Relaxed surfaces of HgCrO4 (P21/c)

Miller indices refer to the conventional cell with roughly a = 5.5 Å, b = 8.6 Å, c = 8.9 Å, beta = 123.8°. A slab's termination, or an adsorbate's site, needn't be the most stable one. Unless it was free, the lattice is the bulk crystal's, which may come from another functional.

A (001) slab with H2O added as an adsorbate (8 Cr, 2 H, 8 Hg and 33 O atoms), relaxed in r2SCAN with the first 14 atoms held:
51
Lattice="5.5011 8.5537 0 -5.5011 8.5537 0 0 0 21.751" pbc="T T F"
O -2.038 12.169 5.847
O -2.031 3.624 5.852
O 3.068 9.722 6.849
O -2.431 9.717 6.859
O -0.367 16.236 7.047
O -0.364 7.681 7.055
Hg -4.224 8.853 7.128
Hg 1.279 8.853 7.128
Cr -1.765 11.251 7.091
Cr 3.737 11.253 7.093
O -0.167 11.098 7.346
O -0.168 2.542 7.352
O -2.73 6.634 7.783
O 2.77 6.634 7.779
Cr -1.227 6.952 8.295
Cr 4.27 6.962 8.293
Hg 1.344 4.561 8.474
O -2.48 11.942 8.486
O 3.007 11.95 8.477
Hg 1.316 13.109 8.464
O -0.458 5.492 8.705
O -0.468 14.065 8.732
O -1.293 7.882 9.589
O 4.191 7.924 9.56
O -4.241 9.197 9.643
O 1.327 9.184 9.623
O 0.497 11.603 10.398
O 0.454 3.056 10.517
Hg -1.339 4.003 10.752
O -2.988 5.22 10.775
O 2.459 5.212 10.759
Hg -1.349 12.515 10.82
Cr -4.284 10.149 10.919
Cr 1.237 10.166 10.876
O -2.772 10.451 11.41
O 2.736 10.495 11.423
O 0.209 14.788 11.702
O 0.15 5.995 11.939
Hg 4.174 8.328 12.042
Cr -3.776 5.876 12.131
Cr 1.759 5.914 12.13
Hg -1.289 8.279 12.124
O 0.323 9.493 12.11
O 0.38 0.867 12.177
O 2.362 7.479 12.298
O -2.956 7.258 12.63
O -0.947 12.178 13.228
O 1.672 13.369 13.312
O 2.135 5.044 13.405
H -0.104 12.61 13.451
H -1.66 12.706 13.623

A (001) slab with NH3 added as an adsorbate (8 Cr, 3 H, 8 Hg, 1 N and 32 O atoms), relaxed in r2SCAN with the first 14 atoms held:
52
Lattice="5.5011 8.5537 0 -5.5011 8.5537 0 0 0 21.751" pbc="T T F"
O -2.038 12.169 5.847
O -2.031 3.624 5.852
O 3.068 9.722 6.849
O -2.431 9.717 6.859
O -0.367 16.236 7.047
O -0.364 7.681 7.055
Hg -4.224 8.853 7.128
Hg 1.279 8.853 7.128
Cr -1.765 11.251 7.091
Cr 3.737 11.253 7.093
O -0.167 11.098 7.346
O -0.168 2.542 7.352
O -2.73 6.634 7.783
O 2.77 6.634 7.779
Cr -1.225 6.944 8.291
Cr 4.273 6.954 8.29
Hg 1.328 4.539 8.458
O -2.485 11.941 8.479
O 3.004 11.939 8.48
Hg 1.323 13.102 8.475
O -0.468 5.478 8.682
O -0.468 14.045 8.698
O -1.277 7.866 9.592
O 4.208 7.888 9.58
O 1.226 9.313 9.639
O -4.175 9.13 9.667
O 0.433 2.998 10.422
O 0.474 11.703 10.573
Hg -1.322 3.975 10.747
O 2.386 5.072 10.791
O -2.973 5.185 10.777
Hg -1.371 12.56 10.765
Cr -4.266 10.132 10.908
Cr 1.184 10.204 10.956
O -2.764 10.49 11.424
O 2.692 10.471 11.489
O 0.158 14.59 11.788
O 0.065 5.931 11.948
O 2.206 7.524 11.948
Cr 1.686 5.954 12.081
Hg 4.193 8.233 12.085
Hg -1.35 8.27 12.078
Cr 1.734 14.387 12.134
O 0.391 0.907 12.167
O 0.257 9.5 12.166
O -3.088 7.336 12.499
O 1.883 13.431 13.378
O 2.168 5.36 13.474
H 3.775 6.463 14.308
N 4.365 7.292 14.323
H -0.18 15.565 14.503
H 4.056 7.898 15.073

A (001) slab with NH3 added as an adsorbate (8 Cr, 3 H, 8 Hg, 1 N and 32 O atoms), relaxed in r2SCAN with the first 14 atoms held:
52
Lattice="5.5011 8.5537 0 -5.5011 8.5537 0 0 0 21.751" pbc="T T F"
O -2.038 12.169 5.847
O -2.031 3.624 5.852
O 3.068 9.722 6.849
O -2.431 9.717 6.859
O -0.367 16.236 7.047
O -0.364 7.681 7.055
Hg -4.224 8.853 7.128
Hg 1.279 8.853 7.128
Cr -1.765 11.251 7.091
Cr 3.737 11.253 7.093
O -0.167 11.098 7.346
O -0.168 2.542 7.352
O -2.73 6.634 7.783
O 2.77 6.634 7.779
Cr -1.226 6.95 8.29
Cr 4.265 6.969 8.299
Hg 1.345 4.552 8.465
O -2.457 11.95 8.504
O 3.007 11.958 8.468
Hg 1.312 13.128 8.458
O -0.462 5.49 8.692
O -0.482 14.072 8.774
O -1.292 7.89 9.578
O 4.18 7.944 9.555
O 1.362 9.087 9.641
O -4.261 9.231 9.64
O 0.516 11.538 10.244
O 0.454 3.091 10.533
O 2.4 5.367 10.644
Hg -1.363 4.018 10.737
O -3.025 5.236 10.744
Cr 1.249 10.163 10.817
Hg -1.378 12.576 10.831
Cr -4.316 10.165 10.93
O -2.808 10.446 11.448
O 2.735 10.526 11.389
O 0.182 14.78 11.746
O 0.062 6.081 11.823
Cr 1.674 5.957 12.039
Hg -1.268 8.275 12.035
Hg 4.111 8.334 12.041
Cr -3.776 5.907 12.114
O 0.283 9.59 12.092
O 0.314 0.882 12.162
O 2.307 7.49 12.371
O -2.981 7.319 12.554
N -0.944 12.163 13.025
H -0.704 11.182 13.12
O 1.99 4.97 13.242
H -0.157 12.725 13.343
O 1.758 13.423 13.314
H -1.793 12.394 13.531

A (001) slab (8 Cr, 8 Hg and 32 O atoms), relaxed in r2SCAN with the first 14 atoms held:
48
Lattice="5.5011 8.5537 0 -5.5011 8.5537 0 0 0 21.751" pbc="T T F"
O -2.038 12.169 5.847
O -2.031 3.624 5.852
O 3.068 9.722 6.849
O -2.431 9.717 6.859
O -0.367 16.236 7.047
O -0.364 7.681 7.055
Hg -4.224 8.853 7.128
Hg 1.279 8.853 7.128
Cr -1.765 11.251 7.091
Cr 3.737 11.253 7.093
O -0.167 11.098 7.346
O -0.168 2.542 7.352
O -2.73 6.634 7.783
O 2.77 6.634 7.779
Cr -1.228 6.951 8.294
Cr 4.273 6.952 8.289
Hg 1.328 4.546 8.475
O -2.49 11.94 8.479
O 3.008 11.938 8.481
Hg 1.328 13.102 8.473
O -0.463 5.489 8.704
O -0.463 14.045 8.698
O -1.292 7.884 9.584
O 4.208 7.886 9.577
O -4.225 9.226 9.654
O 1.273 9.226 9.657
O 0.453 3.068 10.542
O 0.455 11.625 10.537
Hg -1.339 4.01 10.769
O -3.016 5.177 10.758
O 2.484 5.175 10.76
Hg -1.337 12.565 10.768
Cr -4.285 10.158 10.945
Cr 1.213 10.16 10.946
O -2.781 10.47 11.454
O 2.716 10.47 11.458
O 0.158 6.012 11.891
O 0.158 14.571 11.881
Cr 1.755 5.859 12.148
Hg -1.296 8.252 12.119
Hg 4.21 8.255 12.11
O 0.356 0.869 12.183
Cr -3.75 5.847 12.15
O 0.344 9.433 12.183
O -3.074 7.37 12.426
O 2.418 7.392 12.394
O 2.025 4.934 13.388
O 2.001 13.456 13.379
